Relaxed structures: Cu4GaP10

In Cu4GaP10, one Cu atom in 8 (6-fold site) was replaced by Li, Co or Ag. All runs used one cell of 30 atoms, in which the atoms and the lattice relaxed.

Cu4GaP10 (R3m), relaxed in r2SCAN:
{"group": "R3m", "cell": {"a": 7.059, "c": 17.567}, "sites": [["Cu", "3a", 0, 0, 0.9995], ["Cu", "9b", 0.2033, 0.4067, 0.2006], ["Ga", "3a", 0, 0, 0.414], ["P", "3a", 0, 0, 0.8739], ["P", "9b", 0.0033, 0.5017, 0.3779], ["P", "9b", 0.1679, 0.3358, 0.3318], ["P", "9b", 0.1694, 0.3389, 0.835]]}

Cu4GaP10 (R3m), relaxed in PBEsol:
{"group": "R3m", "cell": {"a": 6.998, "c": 17.466}, "sites": [["Cu", "3a", 0, 0, 0.0006], ["Cu", "9b", 0.075, 0.5375, 0.1328], ["Ga", "3a", 0, 0, 0.5853], ["P", "3a", 0, 0, 0.1257], ["P", "9b", 0.0089, 0.5044, 0.4976], ["P", "9b", 0.1668, 0.3335, 0.336], ["P", "9b", 0.168, 0.336, 0.9553]]}

Li substituting for Cu (6-fold site) in Cu4GaP10 (R3m), 1 in 8, relaxed in r2SCAN:
30
Lattice="-7.1152 0.0135 0.0402 -3.5459 -6.1417 0 -3.6201 -2.0044 11.7563" pbc="T T T"
P -1.882 -3.008 0.073
P -5.402 -5.07 0.775
P -8.935 -5.045 0.835
P -7.191 -2.023 0.835
Ga -3.648 -1.989 1.469
P -8.946 -5.114 3.01
P -5.348 -5.101 2.961
P -7.136 -1.979 3.01
Cu -4.962 -1.23 3.529
Cu -3.588 -3.674 3.561
Cu -2.158 -1.197 3.561
P -7.139 -4.067 3.673
P -5.276 -1.049 5.811
P -10.676 -4.08 5.898
Cu -7.132 -4.072 5.893
P -8.897 -0.998 5.898
P -7.099 -6.154 6.661
P -5.312 -3.059 6.661
P -8.929 -3.034 6.693
Ga -10.534 -6.201 7.296
P -7.143 -6.088 8.822
P -5.391 -3.053 8.822
P -8.937 -3.029 8.869
Cu -9.163 -5.25 9.441
Cu -7.127 -1.723 9.441
Li -12.014 -5.347 9.525
P -3.626 -2.001 9.52
P -10.803 -8.062 11.744
Cu -7.223 -8.113 11.746
P -9.057 -5.038 11.744

Li substituting for Cu (6-fold site) in Cu4GaP10 (R3m), 1 in 8, relaxed in PBEsol:
30
Lattice="-7.0492 0.0267 0.0536 -3.5015 -6.0648 0 -3.6053 -1.9617 11.6756" pbc="T T T"
P -1.895 -2.949 0.044
P -8.851 -4.965 0.838
P -5.338 -5.005 0.774
P -7.129 -1.982 0.838
Ga -3.624 -1.951 1.469
P -8.885 -5.041 3.013
P -5.277 -5.04 2.958
P -7.08 -1.914 3.013
Cu -3.551 -3.588 3.534
Cu -4.912 -1.207 3.515
Cu -2.17 -1.195 3.534
P -7.069 -4.005 3.661
P -5.25 -1.012 5.768
P -10.582 -4.027 5.855
Cu -7.071 -4.004 5.855
P -8.806 -0.952 5.855
P -7.024 -6.057 6.628
P -5.269 -3.018 6.628
P -8.843 -2.981 6.661
Ga -10.435 -6.105 7.275
P -7.07 -5.966 8.793
P -8.828 -2.99 8.837
P -5.372 -3.023 8.793
Cu -9.137 -5.218 9.363
Cu -7.053 -1.607 9.363
Li -11.863 -5.281 9.488
P -3.588 -1.972 9.459
P -10.72 -7.943 11.645
P -8.985 -4.939 11.645
Cu -7.167 -7.992 11.657

Co substituting for Cu (6-fold site) in Cu4GaP10 (R3m), 1 in 8, spin-polarized, relaxed in r2SCAN:
30
Lattice="-7.0848 0.0095 0.0194 -3.5342 -6.1214 0 -3.5717 -2.0188 11.7046" pbc="T T T"
Cu -3.546 -6.115 0.007
P -1.77 -3.059 0.009
P -8.84 -5.086 0.801
P -5.333 -5.083 0.785
P -7.084 -2.044 0.801
Ga -3.574 -2.017 1.434
P -8.882 -5.101 2.973
P -5.293 -5.106 2.957
P -7.092 -2 2.973
Cu -3.543 -3.645 3.518
Cu -4.938 -1.23 3.526
Cu -2.149 -1.231 3.518
P -7.083 -4.072 3.647
P -3.542 -4.057 5.822
P -5.28 -1.033 5.828
P -1.791 -1.025 5.822
Cu -7.097 -4.065 5.857
P -7.071 -6.125 6.634
P -5.3 -3.056 6.634
P -8.879 -3.035 6.65
Ga -10.583 -6.133 7.241
P -7.112 -6.09 8.812
P -8.85 -3.052 8.818
P -5.351 -3.039 8.812
Cu -10.64 -7.709 9.375
Cu -9.246 -5.296 9.375
Co -5.043 -5.25 9.431
P -3.548 -2.032 9.509
P -10.66 -8.102 11.678
P -8.916 -5.082 11.678

Co substituting for Cu (6-fold site) in Cu4GaP10 (R3m), 1 in 8, spin-polarized, relaxed in PBEsol:
30
Lattice="-6.9918 0.0176 0.018 -3.4807 -6.0287 0 -3.5204 -1.9866 11.5968" pbc="T T T"
Cu -3.487 -6.025 0.006
P -8.717 -4.99 0.776
P -5.247 -5.009 0.778
P -6.999 -2.013 0.776
Ga -3.495 -2.001 1.399
P -8.795 -5.015 2.949
P -5.203 -5.035 2.945
P -7.015 -1.933 2.949
Cu -3.504 -3.541 3.473
Cu -4.87 -1.208 3.516
Cu -2.166 -1.224 3.473
P -6.993 -4.001 3.616
P -3.508 -4.008 5.738
P -1.764 -0.986 5.738
Cu -7.003 -3.995 5.792
P -5.25 -0.988 5.81
P -6.97 -6.014 6.603
P -8.763 -2.979 6.573
P -5.238 -3.014 6.603
Ga -10.503 -5.994 7.231
P -8.699 -3.016 8.739
P -6.913 -5.919 8.795
P -5.292 -3.111 8.795
Cu -10.476 -7.581 9.286
Co -11.876 -5.201 9.344
Cu -9.115 -5.223 9.286
P -3.494 -2.002 9.432
P -5.283 -4.988 11.48
P -8.767 -4.988 11.551
P -7.025 -1.971 11.551

Ag substituting for Cu (6-fold site) in Cu4GaP10 (R3m), 1 in 8, relaxed in r2SCAN:
30
Lattice="-7.1021 0.0072 0.0043 -3.5448 -6.1398 0 -3.556 -2.0402 11.7835" pbc="T T T"
P -1.802 -3.053 0.076
P -8.879 -5.091 0.819
P -5.359 -5.092 0.792
P -7.121 -2.045 0.819
Ga -3.591 -2.02 1.469
P -8.909 -5.127 2.995
P -5.311 -5.12 2.972
P -7.104 -2.001 2.995
Cu -4.942 -1.24 3.538
Cu -3.561 -3.657 3.555
Cu -2.158 -1.227 3.555
P -7.108 -4.083 3.669
P -5.281 -1.044 5.826
Cu -7.098 -4.088 5.887
P -3.539 -4.069 5.854
P -1.791 -1.04 5.854
P -7.09 -6.162 6.664
P -8.891 -3.053 6.68
P -5.298 -3.058 6.664
Ga -10.594 -6.163 7.223
P -7.164 -6.123 8.835
P -5.369 -3.013 8.835
P -8.866 -3.068 8.862
Ag -11.884 -5.419 9.385
Cu -9.202 -5.298 9.461
Cu -7.102 -1.661 9.461
P -3.562 -2.037 9.556
Cu -7.121 -8.168 11.78
P -10.679 -8.143 11.779
P -8.922 -5.1 11.779

Ag substituting for Cu (6-fold site) in Cu4GaP10 (R3m), 1 in 8, relaxed in PBEsol:
30
Lattice="-7.0431 0.0113 0.0061 -3.5117 -6.0825 0 -3.5284 -2.0179 11.7099" pbc="T T T"
P -1.796 -3.018 0.059
P -8.804 -5.047 0.815
P -5.303 -5.048 0.787
P -7.055 -2.017 0.815
Ga -3.561 -1.999 1.468
P -8.849 -5.085 2.99
P -5.245 -5.082 2.967
P -7.044 -1.959 2.99
Cu -3.527 -3.609 3.532
Cu -4.891 -1.231 3.516
Cu -2.15 -1.224 3.532
P -7.044 -4.043 3.652
P -10.548 -4.039 5.808
Cu -7.038 -4.047 5.847
P -8.8 -1.01 5.808
P -5.251 -1.023 5.774
P -7.025 -6.099 6.619
P -8.809 -3.024 6.641
P -5.254 -3.032 6.619
Ga -10.499 -6.104 7.213
P -7.11 -6.046 8.79
P -8.771 -3.046 8.822
P -5.343 -2.985 8.79
Ag -11.821 -5.34 9.344
Cu -10.555 -7.689 9.396
Cu -9.154 -5.263 9.396
P -3.527 -2.019 9.504
P -10.586 -8.078 11.685
Cu -7.058 -8.09 11.702
P -8.833 -5.041 11.685
